Relaxed structures: P-4m2 CdZnTe2(100) [zincblende (110)] on Pnma LaGaO3(001)

3 cells of CdZnTe2(100) on 2 of LaGaO3(001), with [011] along [010]; the film is strained by +1.2% and −0.6% in the plane and +0.1% along its normal. The learned potential PET-MAD placed the film on the substrate, for up to three pairs of terminations. DFT then relaxed up to 6 Å on each side of the interface, with the rest of the substrate held and the rest of the film rigid, and the same atoms of each slab alone.

The interface (15 Cd, 28 Ga, 28 La, 84 O, 30 Te and 15 Zn atoms), relaxed in r2SCAN+rVV10:
200
Lattice="0 7.7711 0 -10.9816 0 0 0 0 53.76" pbc="T T F"
O -6.594 7.751 6.635
O -1.103 7.751 6.635
O -10.277 3.737 6.661
O -4.787 3.737 6.661
O -8.108 5.605 7.321
O -2.617 5.605 7.321
Ga -8.649 3.85 7.623
Ga -3.159 3.85 7.623
La -5.672 5.69 7.624
La -0.182 5.69 7.624
La -5.613 1.809 7.678
La -0.122 1.809 7.678
Ga -8.094 7.601 7.688
Ga -2.603 7.601 7.688
O -8.163 2.04 7.823
O -2.672 2.04 7.823
O -9.76 7.546 8.533
O -4.269 7.546 8.533
O -6.809 4.099 9.174
O -1.318 4.099 9.174
O -9.505 4.109 9.272
O -4.014 4.109 9.272
O -7.077 7.564 9.332
O -1.586 7.564 9.332
O -10.963 1.887 10.098
O -5.472 1.887 10.098
La -8.169 2.017 10.411
La -2.679 2.017 10.411
La -8.283 5.786 10.449
La -2.793 5.786 10.449
Ga -5.52 0.005 10.518
Ga -0.029 0.005 10.518
Ga -10.956 3.872 10.489
Ga -5.465 3.872 10.489
O -10.886 5.875 10.814
O -5.395 5.875 10.814
O -9.423 0.274 11.643
O -3.932 0.274 11.643
O -9.508 3.578 11.81
O -4.018 3.578 11.81
O -6.717 0.287 12.001
O -1.226 0.287 12.001
O -6.717 3.599 12.001
O -1.226 3.599 12.001
O -8.187 5.828 12.853
O -2.696 5.828 12.853
Ga -8.236 0 13.235
Ga -2.745 0 13.235
La -10.86 1.943 13.206
La -5.369 1.943 13.206
Ga -8.236 3.886 13.235
Ga -2.745 3.886 13.235
La -5.613 5.828 13.263
La -0.122 5.828 13.263
O -8.286 1.943 13.616
O -2.795 1.943 13.616
O -9.755 4.173 14.468
O -4.265 4.173 14.468
O -9.755 7.484 14.468
O -4.265 7.484 14.468
O -7.01 4.173 14.757
O -1.519 4.173 14.757
O -7.01 7.484 14.757
O -1.519 7.484 14.757
O -5.54 1.943 15.608
O -0.05 1.943 15.608
Ga -5.491 0 15.99
Ga 0 0 15.99
La -8.114 1.943 16.018
La -2.624 1.943 16.018
Ga -5.491 3.886 15.99
Ga 0 3.886 15.99
La -8.358 5.828 15.962
La -2.867 5.828 15.962
O -10.932 5.828 16.372
O -5.441 5.828 16.372
O -9.462 0.287 17.223
O -3.971 0.287 17.223
O -9.462 3.599 17.223
O -3.971 3.599 17.223
O -6.717 0.287 17.512
O -1.226 0.287 17.512
O -6.717 3.599 17.512
O -1.226 3.599 17.512
O -8.187 5.828 18.363
O -2.696 5.828 18.363
Ga -8.236 0 18.745
Ga -2.745 0 18.745
La -10.86 1.943 18.717
La -5.369 1.943 18.717
Ga -8.236 3.886 18.745
Ga -2.745 3.886 18.745
La -5.613 5.828 18.773
La -0.122 5.828 18.773
O -8.286 1.943 19.127
O -2.795 1.943 19.127
O -9.798 7.476 19.938
O -4.3 7.524 19.912
O -4.165 4.121 20.067
O -9.641 4.16 20.146
O -6.902 4.195 20.124
O -1.404 4.188 20.139
O -7.052 7.518 20.303
O -1.565 7.546 20.34
O -10.954 1.931 21.16
O -5.564 1.934 21.172
Ga -5.484 0.011 21.473
Ga 0.001 0.007 21.496
La -2.711 1.926 21.489
La -8.215 1.985 21.548
Ga -5.516 3.883 21.491
Ga -0.039 3.89 21.537
La -8.289 5.805 21.517
La -2.831 5.775 21.471
O -5.439 5.85 21.759
O -0.099 5.865 21.891
O -9.453 0.183 22.64
O -3.872 0.213 22.598
O -1.501 3.506 22.721
O -7.017 3.759 22.7
O -4.201 3.651 22.947
O -6.704 0.177 23.122
O -9.734 3.786 23.081
O -1.241 0.342 23.384
O -2.797 5.742 23.929
O -8.19 5.888 24.028
Ga -8.348 0.075 24.19
La -5.483 5.886 24.153
La -5.454 1.964 24.278
Ga -8.054 3.927 24.311
Ga -2.533 3.882 24.26
La -10.955 5.863 24.295
Ga -2.862 7.67 24.301
O -8.239 2 24.394
La -10.858 2.076 24.489
O -3.08 2.268 25.031
O -4.505 7.661 25.147
O -0.928 4.01 25.254
O -6.385 4.09 25.321
O -9.773 7.751 25.424
Zn -3.177 1.822 26.975
Te -9.264 4.468 27.006
Te -1.741 7.3 26.971
Zn -10.02 7.076 27.233
Zn -6.692 4.03 27.286
Te -5.77 1.637 27.447
Te -2.121 3.065 29.139
Cd -2.867 5.779 29.102
Cd -10.319 3.102 29.238
Te -5.676 5.493 29.256
Te -9.368 0.452 29.44
Cd -6.601 0.286 29.687
Zn -2.853 1.86 31.414
Te -9.247 4.49 31.45
Te -1.97 7.105 31.435
Zn -6.564 4.374 31.484
Zn -10.311 6.935 31.544
Te -5.508 1.947 31.604
Te -9.393 0.408 33.701
Cd -6.58 0.505 33.702
Te -2.072 2.998 33.701
Cd -10.24 3.095 33.702
Te -5.733 5.589 33.701
Cd -2.919 5.685 33.702
Zn -2.916 1.802 35.918
Te -5.58 1.918 35.918
Zn -6.576 4.392 35.918
Te -9.241 4.508 35.918
Zn -10.237 6.982 35.918
Te -1.92 7.099 35.918
Te -9.393 0.408 38.135
Cd -6.58 0.505 38.135
Te -2.072 2.998 38.135
Cd -10.24 3.095 38.135
Te -5.733 5.589 38.135
Cd -2.919 5.685 38.135
Zn -2.916 1.802 40.351
Te -5.58 1.918 40.352
Zn -6.576 4.392 40.351
Te -9.241 4.508 40.352
Zn -10.237 6.982 40.351
Te -1.92 7.099 40.352
Te -9.393 0.408 42.568
Cd -6.58 0.505 42.569
Te -2.072 2.998 42.568
Cd -10.24 3.095 42.569
Te -5.733 5.589 42.568
Cd -2.919 5.685 42.569
Zn -2.898 1.831 44.828
Te -5.574 1.933 44.774
Zn -6.559 4.421 44.828
Te -9.235 4.524 44.774
Zn -10.219 7.012 44.828
Te -1.913 7.114 44.774
Cd -6.85 0.128 46.424
Cd -10.511 2.719 46.424
Cd -3.19 5.309 46.424
Te -9.506 0.257 47.131
Te -2.184 2.848 47.131
Te -5.845 5.438 47.131

The strained slab of P-4m2 CdZnTe2(100) [zincblende (110)] alone (15 Cd, 30 Te and 15 Zn atoms), relaxed in r2SCAN+rVV10:
60
Lattice="0 7.7711 0 -10.9816 0 0 0 0 33.6" pbc="T T F"
Te -5.648 1.829 6.645
Te -9.308 4.421 6.646
Te -1.988 7.012 6.645
Zn -3.178 1.442 7.435
Zn -6.837 4.031 7.435
Zn -10.498 6.622 7.434
Cd -6.562 0.535 8.967
Cd -10.223 3.126 8.967
Cd -2.901 5.716 8.967
Te -9.382 0.433 9.171
Te -2.061 3.023 9.172
Te -5.721 5.613 9.172
Te -5.596 1.899 11.278
Te -9.256 4.489 11.278
Te -1.935 7.079 11.278
Zn -2.929 1.784 11.355
Zn -6.589 4.374 11.355
Zn -10.249 6.965 11.354
Te -9.385 0.416 13.525
Cd -6.571 0.513 13.525
Te -2.063 3.007 13.525
Cd -10.232 3.103 13.525
Te -5.724 5.597 13.525
Cd -2.911 5.694 13.525
Zn -2.907 1.81 15.741
Te -5.572 1.926 15.742
Zn -6.568 4.4 15.741
Te -9.232 4.517 15.742
Zn -10.228 6.991 15.741
Te -1.911 7.107 15.742
Te -9.385 0.416 17.958
Cd -6.571 0.513 17.959
Te -2.063 3.007 17.958
Cd -10.232 3.103 17.959
Te -5.724 5.597 17.958
Cd -2.911 5.694 17.959
Zn -2.907 1.81 20.175
Te -5.572 1.926 20.175
Zn -6.568 4.4 20.175
Te -9.232 4.517 20.175
Zn -10.228 6.991 20.175
Te -1.911 7.107 20.175
Te -9.385 0.416 22.392
Cd -6.571 0.513 22.392
Te -2.063 3.007 22.392
Cd -10.232 3.103 22.392
Te -5.724 5.597 22.392
Cd -2.911 5.694 22.392
Te -5.566 1.942 24.598
Te -9.226 4.532 24.598
Te -1.905 7.122 24.598
Zn -2.89 1.839 24.652
Zn -6.55 4.429 24.652
Zn -10.211 7.02 24.652
Cd -6.842 0.136 26.248
Cd -10.502 2.727 26.248
Cd -3.181 5.317 26.248
Te -9.497 0.265 26.955
Te -2.176 2.856 26.955
Te -5.837 5.446 26.955

The interface (15 Cd, 28 Ga, 28 La, 84 O, 30 Te and 15 Zn atoms), relaxed in r2SCAN+rVV10:
200
Lattice="0 7.7711 0 -10.9816 0 0 0 0 53.76" pbc="T T F"
O -6.594 7.751 6.528
O -1.103 7.751 6.528
O -10.277 3.737 6.554
O -4.787 3.737 6.554
O -8.108 5.605 7.214
O -2.617 5.605 7.214
Ga -8.649 3.85 7.516
Ga -3.159 3.85 7.516
La -5.672 5.69 7.516
La -0.182 5.69 7.516
La -5.613 1.809 7.57
La -0.122 1.809 7.57
Ga -8.094 7.601 7.581
Ga -2.603 7.601 7.581
O -8.163 2.04 7.715
O -2.672 2.04 7.715
O -9.76 7.546 8.425
O -4.269 7.546 8.425
O -6.809 4.099 9.067
O -1.318 4.099 9.067
O -9.505 4.109 9.165
O -4.014 4.109 9.165
O -7.077 7.564 9.225
O -1.586 7.564 9.225
O -10.963 1.887 9.99
O -5.472 1.887 9.99
La -8.169 2.017 10.303
La -2.679 2.017 10.303
La -8.283 5.786 10.341
La -2.793 5.786 10.341
Ga -5.52 0.005 10.411
Ga -0.029 0.005 10.411
Ga -10.956 3.872 10.381
Ga -5.465 3.872 10.381
O -10.886 5.875 10.706
O -5.395 5.875 10.706
O -9.423 0.274 11.536
O -3.932 0.274 11.536
O -9.508 3.578 11.703
O -4.018 3.578 11.703
O -6.717 0.287 11.894
O -1.226 0.287 11.894
O -6.717 3.599 11.894
O -1.226 3.599 11.894
O -8.187 5.828 12.745
O -2.696 5.828 12.745
Ga -8.236 0 13.127
Ga -2.745 0 13.127
La -10.86 1.943 13.099
La -5.369 1.943 13.099
Ga -8.236 3.886 13.127
Ga -2.745 3.886 13.127
La -5.613 5.828 13.155
La -0.122 5.828 13.155
O -8.286 1.943 13.509
O -2.795 1.943 13.509
O -9.755 4.173 14.36
O -4.265 4.173 14.36
O -9.755 7.484 14.36
O -4.265 7.484 14.36
O -7.01 4.173 14.649
O -1.519 4.173 14.649
O -7.01 7.484 14.649
O -1.519 7.484 14.649
O -5.54 1.943 15.501
O -0.05 1.943 15.501
Ga -5.491 0 15.882
Ga 0 0 15.882
La -8.114 1.943 15.911
La -2.624 1.943 15.911
Ga -5.491 3.886 15.882
Ga 0 3.886 15.882
La -8.358 5.828 15.854
La -2.867 5.828 15.854
O -10.932 5.828 16.264
O -5.441 5.828 16.264
O -9.462 0.287 17.116
O -3.971 0.287 17.116
O -9.462 3.599 17.116
O -3.971 3.599 17.116
O -6.717 0.287 17.404
O -1.226 0.287 17.404
O -6.717 3.599 17.404
O -1.226 3.599 17.404
O -8.187 5.828 18.256
O -2.696 5.828 18.256
Ga -8.236 0 18.637
Ga -2.745 0 18.637
La -10.86 1.943 18.609
La -5.369 1.943 18.609
Ga -8.236 3.886 18.637
Ga -2.745 3.886 18.637
La -5.613 5.828 18.666
La -0.122 5.828 18.666
O -8.286 1.943 19.019
O -2.795 1.943 19.019
O -9.8 7.531 19.794
O -4.327 7.487 19.816
O -9.623 4.116 20.002
O -6.874 4.202 20.013
O -1.388 4.184 19.985
O -4.124 4.146 20.063
O -7.058 7.539 20.231
O -1.566 7.54 20.192
O -5.483 1.943 21.077
O -0.025 1.943 21.073
Ga 0 0.007 21.369
La -8.216 1.913 21.392
La -2.708 1.961 21.406
Ga -5.524 3.898 21.419
Ga -0.042 3.884 21.38
La -8.31 5.795 21.386
La -2.804 5.814 21.412
Ga -5.509 7.763 21.416
O -10.956 5.837 21.625
O -5.53 5.837 21.81
O -9.362 0.147 22.453
O -3.923 0.2 22.46
O -1.584 3.747 22.539
O -6.994 3.58 22.591
O -9.75 3.704 22.934
O -1.213 0.18 22.994
O -4.296 3.763 23.099
O -6.695 0.228 23.167
O -8.227 5.771 23.876
O -2.706 5.878 23.917
Ga -2.9 0.043 24.041
La -0.01 5.856 24.029
Ga -8.122 3.823 24.062
Ga -8.422 0.006 24.179
Ga -2.585 3.891 24.175
O -2.723 1.947 24.347
La -0.019 1.919 24.275
La -5.438 1.978 24.299
La -5.596 5.805 24.252
O -8.423 1.967 24.513
O -10.081 7.623 25.053
O -0.941 4.058 25.151
O -4.402 7.717 25.174
O -6.697 3.827 25.316
Cd -7.893 2.433 26.895
Te -3.82 4.454 27.012
Te -7.227 7.413 27.008
Cd -1.088 4.368 27.404
Cd -4.439 7.202 27.352
Te -10.659 2.048 27.518
Te -10.794 6.13 29.199
Zn -8.123 6.169 29.217
Te -3.376 0.995 29.339
Te -7.114 3.695 29.283
Zn -4.501 3.436 29.371
Zn -0.709 0.802 29.517
Cd -8.092 2.217 31.467
Te -3.571 4.668 31.519
Cd -0.746 4.784 31.48
Te -7.289 7.288 31.487
Cd -4.473 7.341 31.521
Te -10.893 2.102 31.631
Zn -0.795 0.876 33.732
Te -3.46 0.992 33.733
Zn -4.456 3.466 33.732
Te -7.12 3.583 33.733
Zn -8.116 6.056 33.732
Te -10.781 6.173 33.733
Te -10.933 2.072 35.949
Cd -8.12 2.169 35.95
Te -3.612 4.663 35.949
Cd -0.799 4.759 35.95
Te -7.273 7.253 35.949
Cd -4.459 7.35 35.95
Zn -0.795 0.876 38.166
Te -3.46 0.992 38.166
Zn -4.456 3.466 38.166
Te -7.12 3.583 38.166
Zn -8.116 6.056 38.166
Te -10.781 6.173 38.166
Te -10.933 2.072 40.383
Cd -8.12 2.169 40.383
Te -3.612 4.663 40.383
Cd -0.799 4.759 40.383
Te -7.273 7.253 40.383
Cd -4.459 7.35 40.383
Zn -0.795 0.876 42.599
Te -3.46 0.992 42.6
Zn -4.456 3.466 42.599
Te -7.12 3.583 42.6
Zn -8.116 6.056 42.599
Te -10.781 6.173 42.6
Te -10.902 2.124 44.758
Te -3.58 4.714 44.758
Te -7.241 7.305 44.758
Cd -8.075 2.236 44.917
Cd -0.754 4.827 44.917
Cd -4.415 7.417 44.917
Zn -1.041 0.536 46.485
Zn -4.701 3.126 46.485
Zn -8.362 5.717 46.485
Te -3.515 0.92 47.26
Te -7.176 3.51 47.26
Te -10.836 6.101 47.26

The strained slab of P-4m2 CdZnTe2(100) [zincblende (110)] alone (15 Cd, 30 Te and 15 Zn atoms), relaxed in r2SCAN+rVV10:
60
Lattice="0 7.7711 0 -10.9816 0 0 0 0 33.6" pbc="T T F"
Te -3.727 4.488 6.649
Te -7.388 7.077 6.648
Te -0.066 1.897 6.651
Cd -8.395 1.766 7.367
Cd -1.073 4.356 7.367
Cd -4.734 6.947 7.367
Zn -0.787 0.872 8.944
Zn -4.448 3.462 8.943
Zn -8.108 6.053 8.943
Te -3.459 0.979 9.02
Te -7.12 3.57 9.02
Te -10.78 6.16 9.02
Te -10.932 2.053 11.196
Cd -8.115 2.15 11.245
Te -3.611 4.642 11.196
Cd -0.794 4.74 11.245
Te -7.272 7.233 11.196
Cd -4.455 7.33 11.245
Zn -0.781 0.873 13.425
Te -3.445 0.989 13.425
Zn -4.441 3.463 13.425
Te -7.106 3.58 13.425
Zn -8.102 6.053 13.425
Te -10.766 6.17 13.425
Te -10.918 2.07 15.642
Cd -8.105 2.166 15.642
Te -3.597 4.66 15.642
Cd -0.784 4.756 15.642
Te -7.258 7.25 15.642
Cd -4.444 7.347 15.642
Zn -0.781 0.873 17.858
Te -3.445 0.989 17.858
Zn -4.441 3.463 17.858
Te -7.106 3.58 17.858
Zn -8.102 6.053 17.858
Te -10.766 6.17 17.858
Te -10.918 2.07 20.075
Cd -8.105 2.166 20.076
Te -3.597 4.66 20.075
Cd -0.784 4.756 20.076
Te -7.258 7.25 20.075
Cd -4.444 7.347 20.076
Zn -0.781 0.873 22.292
Te -3.445 0.989 22.292
Zn -4.441 3.463 22.292
Te -7.106 3.58 22.292
Zn -8.102 6.053 22.292
Te -10.766 6.17 22.292
Te -10.887 2.121 24.45
Te -3.566 4.711 24.45
Te -7.226 7.302 24.45
Cd -8.06 2.233 24.609
Cd -0.739 4.824 24.609
Cd -4.4 7.414 24.609
Zn -1.026 0.533 26.177
Zn -4.687 3.123 26.177
Zn -8.347 5.714 26.177
Te -3.5 0.917 26.952
Te -7.161 3.507 26.952
Te -10.821 6.098 26.952

The interface (15 Cd, 28 Ga, 28 La, 84 O, 30 Te and 15 Zn atoms), relaxed in r2SCAN+rVV10:
200
Lattice="0 7.7711 0 -10.9816 0 0 0 0 53.76" pbc="T T F"
O -6.434 0.043 6.661
O -0.944 0.043 6.661
O -6.437 3.844 6.661
O -0.946 3.844 6.661
O -8.493 5.83 7.27
O -3.003 5.83 7.27
La -10.934 1.947 7.58
La -5.444 1.947 7.58
La -5.505 5.832 7.584
La -0.015 5.832 7.584
O -8.355 1.942 7.725
O -2.864 1.942 7.725
Ga -8.038 3.956 7.666
Ga -2.547 3.956 7.666
Ga -8.037 7.705 7.666
Ga -2.547 7.705 7.666
O -9.702 4.029 8.818
O -4.211 4.029 8.818
O -9.701 7.627 8.821
O -4.21 7.627 8.821
O -7.033 4.169 9.267
O -1.542 4.169 9.267
O -7.03 7.482 9.265
O -1.54 7.482 9.265
O -5.61 1.943 9.994
O -0.119 1.943 9.994
La -8.16 1.944 10.348
La -2.669 1.944 10.348
Ga -10.97 0.014 10.38
Ga -5.479 0.014 10.38
Ga -10.97 3.873 10.381
Ga -5.479 3.873 10.381
La -8.378 5.829 10.363
La -2.887 5.829 10.363
O -10.856 5.828 10.722
O -5.366 5.828 10.722
O -9.472 0.305 11.62
O -3.981 0.305 11.62
O -9.472 3.58 11.62
O -3.981 3.58 11.62
O -6.717 0.287 11.906
O -1.226 0.287 11.906
O -6.717 3.599 11.906
O -1.226 3.599 11.906
O -8.187 5.828 12.758
O -2.696 5.828 12.758
Ga -8.236 0 13.14
Ga -2.745 0 13.14
La -10.86 1.943 13.111
La -5.369 1.943 13.111
Ga -8.236 3.886 13.14
Ga -2.745 3.886 13.14
La -5.613 5.828 13.168
La -0.122 5.828 13.168
O -8.286 1.943 13.521
O -2.795 1.943 13.521
O -9.755 4.173 14.373
O -4.265 4.173 14.373
O -9.755 7.484 14.373
O -4.265 7.484 14.373
O -7.01 4.173 14.662
O -1.519 4.173 14.662
O -7.01 7.484 14.662
O -1.519 7.484 14.662
O -5.54 1.943 15.513
O -0.05 1.943 15.513
Ga -5.491 0 15.895
Ga 0 0 15.895
La -8.114 1.943 15.923
La -2.624 1.943 15.923
Ga -5.491 3.886 15.895
Ga 0 3.886 15.895
La -8.358 5.828 15.867
La -2.867 5.828 15.867
O -10.932 5.828 16.277
O -5.441 5.828 16.277
O -9.462 0.287 17.128
O -3.971 0.287 17.128
O -9.462 3.599 17.128
O -3.971 3.599 17.128
O -6.717 0.287 17.417
O -1.226 0.287 17.417
O -6.717 3.599 17.417
O -1.226 3.599 17.417
O -8.187 5.828 18.269
O -2.696 5.828 18.269
La -10.86 1.943 18.622
La -5.369 1.943 18.622
Ga -8.236 0 18.65
Ga -2.745 0 18.65
Ga -8.236 3.886 18.65
Ga -2.745 3.886 18.65
La -5.613 5.828 18.678
La -0.122 5.828 18.678
O -8.286 1.943 19.032
O -2.795 1.943 19.032
O -9.797 7.501 19.811
O -4.279 7.491 19.848
O -4.264 4.164 19.881
O -9.713 4.14 19.953
O -6.973 4.182 20.127
O -1.497 4.179 20.173
O -7.038 7.503 20.207
O -1.516 7.476 20.191
O -5.585 1.929 21.014
O -0.121 1.955 21.068
Ga -10.962 0.01 21.389
Ga -5.492 0.029 21.368
La -8.096 1.991 21.423
La -2.632 2.014 21.44
Ga -5.511 3.88 21.433
La -8.32 5.804 21.352
La -2.873 5.811 21.368
Ga -0.004 3.89 21.464
O -10.842 5.827 21.786
O -5.489 5.887 21.758
O -9.351 0.253 22.431
O -4.022 0.328 22.547
O -3.932 3.685 22.534
O -9.511 3.455 22.777
O -6.771 3.607 22.88
O -1.221 0.217 23.001
O -1.256 3.794 22.989
O -6.814 0.346 23.185
O -8.068 5.754 23.828
O -2.772 5.912 23.798
Ga -2.876 0.125 24.021
Ga -8.401 7.596 24.063
Ga -2.933 3.916 24.234
La -5.496 5.878 24.158
La -0.228 5.892 24.172
La -0.057 2.009 24.274
Ga -8.428 3.967 24.277
La -5.475 2.02 24.381
O -2.559 2.007 24.403
O -9.955 7.716 24.975
O -4.668 4.023 25.085
O -7.661 2.583 25.218
O -10.047 4.252 25.324
O -4.216 7.739 25.282
Te -2.323 4.87 26.885
Te -6.806 7.223 26.963
Zn -7.901 1.949 27.061
Zn -4.044 7.128 27.105
Zn -10.683 4.336 27.231
Te -10.441 1.813 27.448
Cd -3.639 3.341 28.943
Te -6.519 3.143 29.062
Te -3.084 0.557 29.237
Cd -7.392 5.79 29.308
Te -10.165 5.671 29.413
Cd -0.319 0.412 29.636
Zn -7.354 1.995 31.352
Te -2.828 4.602 31.37
Te -10.046 2.034 31.529
Zn -0.165 4.44 31.508
Zn -3.821 7.088 31.475
Te -6.45 7.255 31.474
Te -2.938 0.529 33.663
Cd -0.125 0.625 33.664
Te -6.599 3.119 33.663
Cd -3.785 3.216 33.664
Te -10.259 5.71 33.663
Cd -7.446 5.806 33.664
Zn -7.442 1.922 35.88
Te -10.107 2.039 35.88
Zn -0.121 4.513 35.88
Te -2.786 4.629 35.88
Zn -3.782 7.103 35.88
Te -6.446 7.22 35.88
Te -2.938 0.529 38.097
Cd -0.125 0.625 38.097
Te -6.599 3.119 38.097
Cd -3.785 3.216 38.097
Te -10.259 5.71 38.097
Cd -7.446 5.806 38.097
Zn -7.442 1.922 40.313
Te -10.107 2.039 40.314
Zn -0.121 4.513 40.313
Te -2.786 4.629 40.314
Zn -3.782 7.103 40.313
Te -6.446 7.22 40.314
Te -2.938 0.529 42.53
Cd -0.125 0.625 42.531
Te -6.599 3.119 42.53
Cd -3.785 3.216 42.531
Te -10.259 5.71 42.53
Cd -7.446 5.806 42.531
Te -10.101 2.054 44.736
Te -2.78 4.645 44.736
Te -6.44 7.235 44.736
Zn -7.425 1.952 44.79
Zn -0.104 4.542 44.79
Zn -3.764 7.133 44.79
Cd -0.395 0.249 46.386
Cd -4.056 2.84 46.386
Cd -7.716 5.43 46.386
Te -3.051 0.378 47.093
Te -6.711 2.968 47.093
Te -10.372 5.559 47.093
